Relaxed point defects in P8S5In5 (C2)

Each is one defect in a periodic cell, named by the atoms that it adds and removes. Nearby atoms may have rearranged, and its site needn't be the most stable one. Unless it was free, the lattice is the bulk crystal's, which may come from another functional.

P in place of one In atom (In19P33S20, charge -4), relaxed in r2SCAN+rVV10:
72
Lattice="9.4682 -3.301 -0.5706 0 -13.2042 0 0.8465 -6.6021 -14.1734" pbc="T T T"
P 7.541 -21.189 -13.501
P 7.575 -17.875 -13.543
P 6.102 -16.242 -13.52
P 7.601 -14.619 -13.5
P 7.599 -11.249 -13.504
P 6.074 -9.64 -13.512
P 6.096 -19.519 -13.404
P 2.852 -17.874 -13.253
P 6.149 -12.938 -13.328
P 2.893 -14.596 -13.214
P 2.896 -11.25 -13.249
P 2.877 -7.982 -13.237
P 1.387 -16.226 -13.126
P 1.443 -12.923 -13.092
P 1.396 -9.627 -13.129
P 1.404 -6.336 -13.144
S 8.316 -12.892 -10.998
S 5.849 -9.067 -10.299
S 3.714 -12.621 -10.227
S 9.61 -9.24 -10.23
S 7.77 -19.106 -10.06
S 9.51 -15.838 -10.092
S 5.823 -15.789 -10.005
S 3.969 -5.923 -9.838
S 2.046 -15.911 -9.677
S 2.032 -9.138 -9.645
In 9.146 -11.475 -9.112
In 9.73 -17.996 -8.974
In 7.6 -14.263 -9.008
In 7.689 -8.21 -8.995
In 5.936 -17.969 -8.805
In 4.02 -14.539 -8.793
In 2.165 -11.451 -8.758
In 4.146 -8.256 -8.781
In 2.11 -4.916 -8.528
P 6.584 -11.844 -8.405
In 8.198 -14.847 -6.259
In 8.074 -8.237 -6.215
In 4.336 -14.767 -6.005
In 6.416 -11.627 -5.972
In 4.368 -8.273 -5.987
In 6.183 -4.854 -6.03
In 2.458 -11.52 -5.937
In 0.591 -8.27 -5.821
In 2.388 -4.941 -5.774
In 0.541 -14.797 -5.64
S 8.136 -6.021 -4.95
S 6.28 -15.875 -4.826
S 8.373 -12.717 -4.819
S 6.32 -9.352 -4.803
S 4.416 -12.599 -4.738
S 4.386 -6.047 -4.729
S 2.538 -15.927 -4.602
S 2.577 -9.359 -4.606
S 0.559 -6.03 -4.483
S 0.716 -12.625 -4.433
P 8.958 -16.231 -1.539
P 9.015 -12.934 -1.535
P 7.543 -11.281 -1.473
P 9.015 -9.628 -1.507
P 7.55 -7.978 -1.453
P 9.012 -6.32 -1.54
P 7.506 -4.693 -1.468
P 7.514 -14.564 -1.44
P 4.232 -3.015 -1.357
P 4.225 -9.636 -1.349
P 2.759 -14.565 -1.201
P 4.242 -12.924 -1.249
P 2.75 -11.288 -1.216
P 2.791 -7.957 -1.181
P 4.296 -6.332 -1.195
P 2.797 -4.7 -1.21

P in place of one In atom (In19P33S20, charge +1, atomic moments summing to 0.6 μB), relaxed in r2SCAN+rVV10:
72
Lattice="9.4682 -3.301 -0.5706 0 -13.2042 0 0.8465 -6.6021 -14.1734" pbc="T T T"
P 7.555 -17.928 -13.552
P 7.56 -11.329 -13.554
P 7.558 -21.24 -13.543
P 6.075 -16.292 -13.515
P 7.545 -14.641 -13.526
P 6.089 -9.685 -13.5
P 6.092 -19.589 -13.434
P 6.089 -12.981 -13.433
P 2.824 -17.927 -13.275
P 2.83 -14.64 -13.258
P 2.815 -11.325 -13.28
P 2.832 -8.04 -13.261
P 1.346 -16.288 -13.171
P 1.368 -12.99 -13.184
P 1.343 -9.682 -13.178
P 1.373 -6.386 -13.183
S 9.701 -15.822 -10.296
S 9.672 -9.28 -10.276
S 7.804 -19.292 -10.157
S 5.98 -15.883 -10.074
S 4.186 -12.467 -10.056
S 7.555 -12.424 -10
S 4.066 -6.082 -9.954
S 5.898 -9.61 -9.87
S 2.201 -15.835 -9.838
S 2.051 -9.236 -9.775
In 9.772 -18.08 -9.123
P 5.882 -11.558 -8.96
In 6.007 -18.106 -8.866
In 7.884 -14.797 -8.868
In 9.747 -11.39 -8.941
In 4.182 -14.746 -8.753
In 7.926 -8.233 -8.82
In 2.238 -4.882 -8.675
In 2.227 -11.456 -8.631
In 4.041 -8.214 -8.611
In 8.125 -14.73 -6.085
In 6.193 -4.821 -6.08
In 4.354 -14.694 -5.962
In 6.355 -11.298 -6.045
In 8.089 -8.13 -6.033
In 2.414 -4.822 -5.887
In 0.525 -14.722 -5.767
In 2.454 -11.439 -5.848
In 4.335 -8.135 -5.827
In 0.527 -8.125 -5.591
S 8.178 -5.875 -4.97
S 8.202 -12.561 -4.862
S 6.273 -15.847 -4.84
S 4.469 -12.479 -4.826
S 2.507 -15.819 -4.699
S 6.284 -9.166 -4.663
S 4.368 -5.892 -4.743
S 2.497 -9.277 -4.586
S 0.653 -12.553 -4.522
S 0.646 -5.901 -4.46
P 8.945 -16.291 -1.577
P 8.97 -12.982 -1.575
P 8.934 -9.686 -1.573
P 8.965 -6.382 -1.579
P 7.495 -14.629 -1.485
P 7.478 -11.345 -1.492
P 7.488 -8.024 -1.466
P 7.48 -4.74 -1.497
P 4.223 -12.989 -1.265
P 4.211 -9.681 -1.344
P 4.221 -6.387 -1.26
P 4.216 -3.08 -1.329
P 2.751 -11.342 -1.222
P 2.744 -8.027 -1.201
P 2.755 -4.736 -1.221
P 2.747 -1.428 -1.205

P in place of one In atom (In19P33S20, charge -1, atomic moments summing to 0.5 μB), loosely relaxed in r2SCAN+rVV10:
72
Lattice="9.4682 -3.301 -0.5706 0 -13.2042 0 0.8465 -6.6021 -14.1734" pbc="T T T"
P 7.609 -17.912 -13.564
P 7.622 -11.305 -13.554
P 7.612 -21.22 -13.54
P 6.127 -16.281 -13.528
P 7.611 -14.646 -13.538
P 6.144 -9.667 -13.475
P 6.145 -19.569 -13.418
P 6.158 -12.975 -13.392
P 2.857 -17.912 -13.268
P 1.381 -16.27 -13.193
P 2.874 -14.629 -13.244
P 1.412 -12.977 -13.177
P 2.867 -11.314 -13.248
P 1.389 -9.669 -13.156
P 2.875 -8.022 -13.238
P 1.406 -6.373 -13.172
S 8.093 -12.777 -10.674
S 9.782 -15.977 -10.305
S 9.675 -9.247 -10.259
S 7.801 -19.254 -10.122
S 5.92 -15.93 -10.066
S 4.069 -6.086 -9.883
S 2.189 -15.899 -9.796
S 4.252 -12.486 -9.84
S 2.223 -9.247 -9.777
S 5.951 -9.554 -9.614
In 7.927 -14.677 -9.174
In 9.598 -11.55 -9.204
In 9.797 -18.121 -9.074
In 6.003 -18.087 -8.819
In 4.162 -14.694 -8.757
In 7.938 -8.195 -8.799
In 2.3 -11.503 -8.697
In 2.231 -4.915 -8.628
P 6.4 -11.29 -8.456
In 4.066 -8.214 -8.516
In 7.963 -14.676 -6.363
In 4.242 -14.71 -5.964
In 5.998 -11.247 -5.972
In 8.016 -8.14 -6.026
In 6.137 -4.811 -6.038
In 2.304 -11.424 -5.911
In 0.394 -8.145 -5.844
In 2.327 -4.827 -5.842
In 0.44 -14.72 -5.722
In 4.213 -8.111 -5.747
S 8.013 -12.508 -5.074
S 6.235 -15.796 -4.889
S 8.105 -5.894 -4.915
S 4.235 -12.52 -4.717
S 4.301 -5.852 -4.675
S 2.413 -15.834 -4.629
S 0.442 -12.483 -4.601
S 2.318 -9.264 -4.603
S 6.197 -9.142 -4.61
S 0.553 -5.991 -4.506
P 8.988 -16.276 -1.575
P 9.014 -12.969 -1.608
P 8.994 -9.67 -1.578
P 9.022 -6.362 -1.568
P 7.536 -14.614 -1.493
P 7.529 -11.326 -1.51
P 7.547 -8.005 -1.481
P 7.523 -4.727 -1.505
P 4.243 -9.674 -1.348
P 4.26 -3.062 -1.3
P 2.789 -14.618 -1.184
P 4.267 -12.976 -1.243
P 2.785 -11.337 -1.216
P 2.798 -8.004 -1.189
P 4.29 -6.373 -1.224
P 2.811 -4.729 -1.192

S in place of one In atom (In19P32S21, charge +1), loosely relaxed in r2SCAN+rVV10:
72
Lattice="9.4682 -3.301 -0.5706 0 -13.2042 0 0.8465 -6.6021 -14.1734" pbc="T T T"
P 7.439 -18.014 -13.635
P 5.988 -16.365 -13.551
P 7.481 -11.419 -13.581
P 7.476 -21.333 -13.528
P 7.478 -14.725 -13.545
P 6.01 -13.072 -13.462
P 5.995 -9.783 -13.523
P 6.002 -19.675 -13.411
P 2.714 -18.008 -13.319
P 2.76 -14.729 -13.329
P 1.294 -13.086 -13.253
P 2.738 -11.418 -13.323
P 2.75 -8.121 -13.301
P 1.253 -16.354 -13.213
P 1.265 -9.772 -13.218
P 1.274 -6.478 -13.234
S 9.973 -15.753 -10.302
S 9.752 -9.172 -10.338
S 7.933 -19.066 -10.197
S 5.943 -9.154 -10.235
S 6.056 -15.755 -10.087
S 4.07 -5.858 -9.996
S 2.265 -15.743 -9.866
S 7.629 -12.388 -9.854
S 2.081 -9.156 -9.78
S 4.475 -12.353 -9.676
In 9.898 -17.984 -9.094
In 7.815 -8.151 -9.08
In 8.067 -14.77 -8.981
In 9.84 -11.239 -8.967
In 6.064 -18.002 -8.923
In 4.237 -8.121 -8.88
In 4.235 -14.73 -8.698
In 2.258 -4.766 -8.675
In 2.371 -11.281 -8.5
S 6.138 -12.093 -8.426
In 8.121 -8.117 -6.295
In 8.126 -14.741 -6.21
In 4.332 -8.115 -6.078
In 6.225 -4.786 -6.145
In 4.415 -14.678 -5.922
In 2.442 -4.758 -5.901
In 0.586 -14.667 -5.748
In 2.48 -11.329 -5.736
In 0.559 -7.984 -5.643
S 8.198 -5.892 -5.079
S 8.274 -12.549 -4.989
S 6.345 -15.827 -4.844
S 4.4 -5.896 -4.846
S 2.544 -15.791 -4.659
S 6.309 -8.992 -4.743
S 4.334 -12.544 -4.553
S 2.55 -9.122 -4.609
S 0.643 -12.488 -4.503
S 0.623 -5.794 -4.493
In 6.38 -11.314 -4.039
P 8.88 -9.728 -1.66
P 8.843 -16.375 -1.631
P 8.902 -13.116 -1.643
P 8.891 -6.46 -1.629
P 7.382 -14.721 -1.488
P 7.457 -11.426 -1.54
P 7.404 -8.093 -1.491
P 7.389 -4.832 -1.533
P 4.132 -9.774 -1.38
P 4.163 -3.16 -1.376
P 2.672 -11.434 -1.253
P 2.673 -8.103 -1.274
P 4.166 -6.472 -1.31
P 2.7 -4.819 -1.265
P 4.149 -13.079 -1.241
P 2.676 -1.521 -1.242

S in place of one In atom (In19P32S21, charge -1), loosely relaxed in r2SCAN+rVV10:
72
Lattice="9.4682 -3.301 -0.5706 0 -13.2042 0 0.8465 -6.6021 -14.1734" pbc="T T T"
P 7.549 -21.251 -13.526
P 7.554 -17.921 -13.549
P 6.069 -16.291 -13.502
P 7.537 -14.636 -13.521
P 7.538 -11.327 -13.543
P 6.066 -9.686 -13.517
P 6.085 -19.585 -13.391
P 6.071 -12.982 -13.418
P 2.824 -17.922 -13.26
P 2.822 -11.317 -13.275
P 2.837 -8.042 -13.257
P 2.827 -14.638 -13.225
P 1.345 -9.679 -13.175
P 1.38 -6.387 -13.162
P 1.335 -16.288 -13.14
P 1.368 -12.978 -13.143
S 7.722 -19.291 -10.545
S 9.716 -9.364 -10.341
S 7.881 -12.651 -10.141
S 6.047 -15.853 -10.025
S 5.918 -9.36 -10.048
S 3.967 -6.072 -10.046
S 2.169 -15.858 -9.943
S 4.035 -12.592 -9.903
S 2.094 -9.472 -9.713
S 9.806 -16.352 -9.649
In 7.918 -8.06 -9.17
In 6.091 -18.206 -9.113
In 9.805 -11.477 -9.036
In 4.053 -14.873 -8.822
In 7.945 -14.794 -8.828
In 6.04 -11.531 -8.843
In 4.092 -8.211 -8.788
In 2.195 -4.777 -8.805
In 2.335 -11.591 -8.381
S 9.338 -17.711 -8.148
In 8.128 -8.093 -6.383
In 6.189 -4.83 -6.321
In 8.137 -14.699 -6.072
In 6.226 -11.41 -6.072
In 4.365 -14.721 -6.045
In 4.323 -8.085 -6.016
In 2.395 -4.807 -6.022
In 0.537 -8.091 -5.695
In 2.499 -11.397 -5.642
In 0.599 -14.551 -5.223
S 6.323 -9.175 -4.952
S 8.1 -5.936 -5.048
S 6.285 -15.913 -4.924
S 8.182 -12.466 -4.915
S 4.375 -5.866 -4.869
S 2.575 -15.86 -4.653
S 4.479 -12.577 -4.688
S 2.54 -9.145 -4.585
S 0.598 -5.85 -4.592
S 0.65 -12.321 -4.211
P 8.973 -12.984 -1.56
P 8.954 -6.38 -1.575
P 8.931 -16.294 -1.548
P 7.488 -14.625 -1.472
P 7.477 -11.346 -1.492
P 8.939 -9.686 -1.544
P 7.482 -8.029 -1.464
P 7.468 -4.741 -1.481
P 4.212 -3.08 -1.355
P 4.205 -9.67 -1.331
P 4.209 -6.39 -1.256
P 2.755 -14.62 -1.204
P 4.237 -12.983 -1.242
P 2.761 -11.342 -1.205
P 2.723 -8.026 -1.181
P 2.743 -4.737 -1.226

S in place of one In atom (In19P32S21, charge -3), relaxed in r2SCAN+rVV10:
72
Lattice="9.4682 -3.301 -0.5706 0 -13.2042 0 0.8465 -6.6021 -14.1734" pbc="T T T"
P 7.55 -21.259 -13.501
P 7.561 -17.928 -13.529
P 6.069 -16.3 -13.481
P 7.539 -14.648 -13.501
P 7.536 -11.337 -13.502
P 6.063 -9.694 -13.48
P 6.088 -19.591 -13.371
P 6.071 -12.998 -13.386
P 2.827 -17.935 -13.244
P 2.826 -14.654 -13.239
P 1.348 -13.016 -13.181
P 2.793 -11.343 -13.238
P 2.832 -8.054 -13.228
P 1.335 -16.302 -13.132
P 1.327 -9.688 -13.119
P 1.379 -6.396 -13.145
S 9.795 -15.561 -10.756
S 7.752 -19.333 -10.541
S 9.763 -9.314 -10.284
S 7.863 -12.657 -10.079
S 6.099 -15.892 -9.95
S 5.984 -9.325 -9.961
S 4.091 -5.98 -9.961
S 2.18 -15.84 -9.947
S 4.13 -12.619 -9.939
S 2.246 -9.261 -9.735
In 9.806 -11.508 -9.087
In 7.987 -8.026 -9.071
In 6.286 -18.19 -8.979
In 8.261 -15.128 -8.922
In 4.083 -14.876 -8.819
In 6.076 -11.54 -8.817
In 2.264 -4.744 -8.773
In 2.151 -11.635 -8.748
In 4.187 -8.115 -8.718
S 9.315 -17.641 -8.06
In 8.099 -8.065 -6.258
In 8.166 -14.691 -6.177
In 6.224 -4.884 -6.189
In 6.177 -11.431 -6.052
In 4.287 -14.757 -6.033
In 2.38 -4.793 -5.973
In 2.338 -11.495 -5.934
In 4.305 -8.094 -5.946
In 0.503 -8.113 -5.73
In 0.413 -14.611 -5.217
S 6.286 -15.874 -4.947
S 8.154 -12.475 -4.911
S 6.289 -9.215 -4.876
S 4.332 -12.559 -4.776
S 8.005 -6.023 -4.764
S 4.327 -5.875 -4.776
S 2.485 -9.27 -4.682
S 2.496 -15.857 -4.602
S 0.594 -5.891 -4.559
S 0.645 -12.323 -4.234
P 8.963 -12.997 -1.553
P 8.92 -9.697 -1.581
P 8.926 -16.309 -1.532
P 7.481 -14.641 -1.455
P 7.463 -11.362 -1.486
P 7.474 -8.033 -1.454
P 8.954 -6.388 -1.529
P 7.459 -4.752 -1.447
P 4.216 -9.693 -1.322
P 4.204 -3.093 -1.321
P 4.233 -12.999 -1.23
P 2.757 -11.355 -1.199
P 2.737 -8.046 -1.189
P 4.204 -6.392 -1.227
P 2.731 -4.744 -1.188
P 2.746 -1.43 -1.179

S in place of one In atom (In19P32S21, charge -2, atomic moments summing to 0.6 μB), loosely relaxed in r2SCAN+rVV10:
72
Lattice="9.4682 -3.301 -0.5706 0 -13.2042 0 0.8465 -6.6021 -14.1734" pbc="T T T"
P 7.557 -21.26 -13.51
P 7.565 -17.933 -13.536
P 6.079 -16.302 -13.485
P 7.55 -14.649 -13.504
P 7.55 -11.337 -13.524
P 6.075 -9.697 -13.495
P 6.091 -19.595 -13.377
P 6.084 -12.994 -13.395
P 2.824 -11.332 -13.259
P 2.833 -17.934 -13.247
P 2.834 -14.652 -13.216
P 1.35 -9.689 -13.15
P 2.846 -8.052 -13.24
P 1.341 -16.301 -13.128
P 1.371 -12.995 -13.144
P 1.388 -6.398 -13.147
S 7.708 -19.304 -10.563
S 9.729 -9.314 -10.301
S 9.802 -16.046 -10.189
S 7.884 -12.629 -10.135
S 2.162 -15.847 -9.959
S 6.035 -15.85 -9.982
S 5.961 -9.332 -9.996
S 4.023 -6.006 -9.991
S 4.082 -12.576 -9.924
S 2.165 -9.329 -9.753
In 9.81 -11.465 -9.059
In 7.952 -8.005 -9.103
In 6.194 -18.172 -9.036
In 8.057 -14.876 -8.899
In 4.028 -14.844 -8.82
In 6.061 -11.528 -8.833
In 4.142 -8.151 -8.758
In 2.224 -4.743 -8.779
In 2.22 -11.57 -8.584
S 9.26 -17.745 -8.092
In 8.104 -8.073 -6.305
In 6.203 -4.865 -6.248
In 8.151 -14.708 -6.147
In 6.206 -11.433 -6.067
In 4.306 -14.743 -6.042
In 4.303 -8.098 -5.981
In 2.39 -4.799 -5.994
In 2.418 -11.44 -5.81
In 0.517 -8.101 -5.708
In 0.491 -14.616 -5.269
S 6.282 -15.885 -4.952
S 8.169 -12.485 -4.923
S 6.294 -9.21 -4.918
S 8.041 -5.982 -4.875
S 4.341 -5.884 -4.819
S 4.4 -12.566 -4.745
S 2.523 -15.863 -4.624
S 2.502 -9.214 -4.629
S 0.595 -5.869 -4.574
S 0.641 -12.352 -4.266
P 8.982 -12.995 -1.554
P 8.968 -6.39 -1.555
P 8.944 -16.303 -1.538
P 7.498 -14.636 -1.459
P 7.486 -11.358 -1.483
P 8.948 -9.698 -1.548
P 7.479 -4.75 -1.463
P 7.494 -8.04 -1.448
P 4.215 -9.684 -1.32
P 4.221 -3.09 -1.336
P 4.244 -12.994 -1.237
P 2.766 -11.353 -1.197
P 2.737 -8.039 -1.172
P 4.222 -6.402 -1.237
P 2.755 -4.749 -1.207
P 2.762 -1.428 -1.189

S in place of one P atom (In20P31S21, charge -1), loosely relaxed in r2SCAN+rVV10:
72
Lattice="9.4682 -3.301 -0.5706 0 -13.2042 0 0.8465 -6.6021 -14.1734" pbc="T T T"
S 5.929 -16.381 -13.754
P 7.495 -21.213 -13.567
P 7.427 -17.866 -13.57
P 6.022 -19.582 -13.498
P 7.58 -11.343 -13.524
P 6.091 -9.702 -13.531
P 2.765 -17.99 -13.294
P 6.273 -13.079 -13.28
P 2.868 -14.73 -13.211
P 8.067 -14.388 -13.229
P 2.882 -11.37 -13.229
P 1.398 -9.723 -13.175
P 2.877 -8.071 -13.246
P 1.321 -16.322 -13.139
P 1.433 -13.046 -13.118
P 1.346 -6.466 -13.132
S 9.725 -15.845 -10.265
S 9.713 -9.227 -10.256
S 7.838 -19.149 -10.132
S 5.941 -15.84 -10.068
S 7.844 -12.534 -10.142
S 5.945 -9.219 -10.021
S 4.049 -12.548 -9.928
S 4.04 -5.946 -9.924
S 2.164 -15.835 -9.764
S 2.17 -9.225 -9.78
In 9.797 -18.026 -9.036
In 9.802 -11.424 -9.044
In 7.905 -14.739 -8.95
In 7.91 -8.131 -8.906
In 6.004 -18.027 -8.837
In 6.012 -11.43 -8.836
In 4.15 -14.732 -8.701
In 4.134 -8.124 -8.676
In 2.227 -11.445 -8.608
In 2.224 -4.845 -8.588
In 8.064 -14.747 -6.163
In 6.17 -11.412 -6.054
In 8.073 -8.149 -6.125
In 6.162 -4.826 -6.048
In 4.296 -14.741 -5.918
In 4.301 -8.134 -5.888
In 2.381 -11.443 -5.833
In 2.387 -4.843 -5.807
In 0.495 -14.729 -5.685
In 0.495 -8.121 -5.692
S 8.13 -12.54 -4.966
S 8.13 -5.932 -4.953
S 6.257 -15.848 -4.814
S 6.261 -9.246 -4.783
S 4.355 -12.531 -4.736
S 4.357 -5.926 -4.695
S 2.465 -15.847 -4.605
S 2.454 -9.253 -4.609
S 0.57 -12.531 -4.481
S 0.58 -5.937 -4.458
P 9.104 -6.369 -1.597
P 8.94 -16.313 -1.527
P 7.493 -14.634 -1.475
P 8.938 -12.96 -1.532
P 7.479 -11.29 -1.461
P 8.988 -9.674 -1.482
P 7.525 -4.793 -1.469
P 4.009 -9.893 -1.439
P 4.129 -13.024 -1.314
P 2.505 -11.504 -1.274
P 4.208 -3.14 -1.332
P 2.75 -8.091 -1.157
P 7.608 -7.974 -1.197
P 2.854 -4.888 -1.152
P 2.689 -1.515 -1.198
P 4.346 -6.546 -1.109

S in place of one P atom (In20P31S21, charge -3), loosely relaxed in r2SCAN+rVV10:
72
Lattice="9.4682 -3.301 -0.5706 0 -13.2042 0 0.8465 -6.6021 -14.1734" pbc="T T T"
P 7.497 -21.246 -13.554
P 7.571 -11.379 -13.6
P 7.401 -17.753 -13.453
P 7.987 -14.532 -13.47
P 6.086 -9.739 -13.526
P 6.056 -19.59 -13.419
S 5.616 -16.572 -13.404
P 6.265 -13.139 -13.384
P 2.698 -17.969 -13.288
P 2.792 -14.683 -13.192
P 1.359 -12.998 -13.153
P 2.836 -11.344 -13.239
P 1.359 -9.691 -13.2
P 2.834 -8.037 -13.234
P 1.285 -6.446 -13.181
P 1.26 -16.296 -13.121
S 9.73 -9.069 -10.491
S 7.684 -12.679 -10.409
S 7.822 -19.113 -10.157
S 9.771 -15.824 -10.2
S 5.909 -15.868 -10.027
S 5.868 -9.213 -9.993
S 3.96 -12.482 -9.876
S 4.029 -6.003 -9.866
S 2.172 -15.825 -9.761
S 1.981 -9.132 -9.627
In 9.79 -18.033 -9.045
In 7.89 -14.694 -8.997
In 9.373 -11.208 -8.966
In 7.933 -8.178 -8.993
In 6.088 -11.471 -8.897
In 5.99 -18.061 -8.826
In 4.127 -14.683 -8.71
In 4.027 -8.182 -8.566
In 2.17 -4.873 -8.619
In 2.203 -11.322 -8.467
In 8.155 -14.708 -6.213
In 8.174 -8.215 -6.232
In 6.34 -11.476 -6.131
In 6.228 -4.877 -6.064
In 4.357 -14.756 -5.946
In 4.242 -8.241 -5.774
In 2.401 -4.886 -5.841
In 0.543 -14.761 -5.709
In 2.52 -11.378 -5.676
In 0.959 -8.21 -5.709
S 8.318 -12.535 -5.034
S 8.188 -5.975 -4.985
S 6.339 -15.868 -4.884
S 6.382 -9.294 -4.878
S 4.513 -12.604 -4.735
S 4.399 -5.933 -4.731
S 2.523 -15.867 -4.643
S 0.618 -12.571 -4.515
S 0.633 -5.918 -4.451
S 2.808 -9.467 -4.102
P 9.152 -6.307 -1.659
P 8.911 -16.276 -1.586
P 8.976 -9.68 -1.559
P 7.513 -4.781 -1.551
P 7.433 -14.617 -1.473
P 8.824 -12.896 -1.495
P 7.381 -11.206 -1.395
P 7.624 -7.944 -1.399
P 4.191 -3.123 -1.326
P 4.155 -13.004 -1.238
P 2.549 -11.462 -1.249
P 4.056 -9.828 -1.25
P 4.279 -6.52 -1.172
P 2.808 -4.847 -1.167
P 2.698 -1.474 -1.17
P 2.704 -8.072 -1.127

P in place of one S atom (In40P65S39, charge -1), relaxed in r2SCAN+rVV10:
144
Lattice="0 -13.2042 0 0.8465 0 -14.1734 18.9363 0 -1.1413" pbc="T T T"
P 15.541 -12.993 -14.082
P 17.015 -11.346 -14.1
P 17.024 -8.03 -14.126
P 15.548 -6.392 -14.076
P 17.018 -4.742 -14.099
P 17.023 -1.423 -14.127
P 15.557 -9.685 -13.979
P 15.56 -3.081 -13.979
P 12.303 -11.347 -13.824
P 12.289 -8.027 -13.842
P 12.3 -4.744 -13.815
P 12.289 -1.425 -13.839
P 10.803 -12.988 -13.747
P 10.842 -9.691 -13.745
P 10.812 -6.386 -13.738
P 10.84 -3.088 -13.746
P 7.569 -11.331 -13.556
P 7.564 -4.727 -13.554
P 6.088 -9.696 -13.507
P 7.555 -8.044 -13.527
P 6.088 -3.088 -13.509
P 7.56 -1.44 -13.53
P 6.099 -12.984 -13.407
P 6.096 -6.382 -13.407
P 2.821 -11.329 -13.273
P 2.821 -4.727 -13.275
P 1.371 -12.992 -13.177
P 1.344 -9.689 -13.169
P 2.831 -8.046 -13.249
P 1.372 -6.39 -13.178
P 1.344 -3.085 -13.171
P 2.832 -1.443 -13.248
S 19.2 -12.545 -10.841
S 19.19 -5.947 -10.838
S 17.325 -9.265 -10.701
S 17.327 -2.667 -10.711
P 11.639 -12.544 -10.621
S 15.473 -12.542 -10.611
S 15.435 -5.941 -10.584
S 13.54 -9.228 -10.521
S 13.541 -2.703 -10.522
S 11.645 -5.938 -10.352
S 9.7 -9.21 -10.284
S 9.69 -2.69 -10.286
S 7.799 -12.57 -10.152
S 7.832 -5.966 -10.131
S 5.947 -9.237 -10.015
S 5.937 -2.637 -10.023
S 4.039 -12.563 -9.935
S 4.046 -5.964 -9.933
S 2.177 -9.238 -9.778
S 2.174 -2.637 -9.781
In 19.274 -8.137 -9.614
In 19.27 -1.53 -9.622
In 17.39 -11.456 -9.471
In 17.386 -4.848 -9.478
In 13.515 -11.496 -9.369
In 15.479 -8.156 -9.401
In 15.466 -1.542 -9.433
In 11.686 -1.456 -9.309
In 9.894 -11.496 -9.189
In 11.699 -8.171 -9.198
In 13.607 -4.84 -9.247
In 9.807 -4.842 -9.045
In 7.926 -8.158 -8.901
In 7.93 -1.547 -8.933
In 6.015 -11.453 -8.836
In 6.013 -4.843 -8.842
In 4.144 -8.137 -8.677
In 4.14 -1.53 -8.682
In 2.232 -11.458 -8.607
In 2.229 -4.854 -8.612
In 17.544 -11.466 -6.694
In 17.546 -4.857 -6.699
In 13.776 -11.447 -6.578
In 15.633 -8.146 -6.622
In 15.625 -1.532 -6.644
In 13.767 -4.843 -6.467
In 11.852 -1.566 -6.511
In 9.961 -11.437 -6.379
In 11.861 -8.17 -6.414
In 9.977 -4.834 -6.262
In 6.187 -11.444 -6.056
In 8.094 -8.167 -6.125
In 6.181 -4.835 -6.061
In 8.095 -1.553 -6.149
In 4.309 -8.151 -5.895
In 4.306 -1.544 -5.9
In 2.394 -11.456 -5.829
In 2.392 -4.85 -5.834
In 0.503 -8.14 -5.689
In 0.501 -1.534 -5.695
S 17.61 -9.244 -5.522
S 17.6 -2.636 -5.535
S 15.72 -12.565 -5.388
S 15.735 -5.965 -5.372
S 11.929 -12.568 -5.27
S 13.828 -9.257 -5.301
S 13.815 -2.627 -5.307
S 11.933 -5.976 -5.181
S 10.063 -9.272 -5.057
S 10.071 -2.638 -5.06
S 8.154 -12.542 -4.978
S 8.135 -5.945 -4.954
S 6.263 -9.268 -4.798
S 6.267 -2.659 -4.812
S 4.362 -12.538 -4.718
S 4.36 -5.934 -4.723
S 2.468 -9.264 -4.603
S 2.464 -2.661 -4.608
S 0.599 -12.551 -4.467
S 0.597 -5.946 -4.471
P 18.407 -12.991 -2.139
P 18.434 -9.689 -2.144
P 16.947 -8.046 -2.068
P 18.406 -6.39 -2.14
P 18.434 -3.085 -2.145
P 16.946 -1.442 -2.069
P 16.956 -11.329 -2.043
P 16.958 -4.726 -2.042
P 13.677 -12.984 -1.917
P 13.682 -6.382 -1.907
P 12.208 -11.33 -1.776
P 13.691 -9.695 -1.812
P 12.223 -8.044 -1.787
P 12.216 -4.727 -1.759
P 13.692 -3.089 -1.81
P 12.219 -1.441 -1.786
P 8.974 -12.989 -1.594
P 8.942 -9.689 -1.566
P 8.969 -6.386 -1.572
P 8.942 -3.088 -1.568
P 7.485 -11.347 -1.504
P 7.492 -8.028 -1.471
P 7.482 -4.744 -1.498
P 7.495 -1.424 -1.478
P 4.22 -9.684 -1.337
P 4.219 -3.081 -1.339
P 4.233 -12.994 -1.238
P 2.761 -11.345 -1.216
P 2.753 -8.029 -1.191
P 4.231 -6.392 -1.238
P 2.761 -4.742 -1.217
P 2.754 -1.425 -1.191
